Relaxed structures: Fm-3m NaI(100) on Fm-3m BaSe(100)

1 cell of NaI(100) on 1 of BaSe(100), with [01-1] along [011]; the film is strained by +3.6% and +3.6% in the plane and −1.3% along its normal. The learned potential PET-MAD placed the film on the substrate, for up to three pairs of terminations. DFT then relaxed up to 6 Å on each side of the interface, with the rest of the substrate held and the rest of the film rigid, and the same atoms of each slab alone.

The interface (6 Ba, 6 I, 6 Na and 6 Se atoms), relaxed in r2SCAN+rVV10:
24
Lattice="4.6734 0 0 0 4.6734 0 0 0 50.4" pbc="T T F"
Se 0.002 0.005 7.445
Ba 2.339 2.341 7.468
Ba 0.003 0.005 10.697
Se 2.338 2.343 10.703
Se 0 0 14.018
Ba 2.337 2.337 14.018
Ba 0 0 17.322
Se 2.337 2.337 17.322
Ba 2.33 2.335 20.627
Se 4.667 4.672 20.616
Ba 4.662 4.67 23.869
Se 2.325 2.333 23.954
Na 2.32 2.327 26.986
I 4.656 4.665 27.309
I 2.304 2.317 30.326
Na 4.633 4.643 30.398
Na 2.292 2.312 33.514
I 4.629 4.648 33.514
I 2.292 2.312 36.661
Na 4.629 4.648 36.661
Na 2.308 2.318 39.839
I 4.629 4.649 39.78
Na 4.636 4.648 42.849
I 2.297 2.309 43.003

The strained slab of Fm-3m NaI(100) alone (6 I and 6 Na atoms), relaxed in r2SCAN+rVV10:
12
Lattice="4.6734 0 0 0 4.6734 0 0 0 30.24" pbc="T T F"
I 4.621 4.641 7.205
Na 2.286 2.303 7.358
I 2.282 2.308 10.428
Na 4.62 4.642 10.37
Na 2.281 2.307 13.546
I 4.617 4.643 13.546
I 2.281 2.307 16.694
Na 4.617 4.643 16.694
I 4.618 4.644 19.813
Na 2.296 2.313 19.872
Na 4.624 4.643 22.882
I 2.285 2.304 23.035
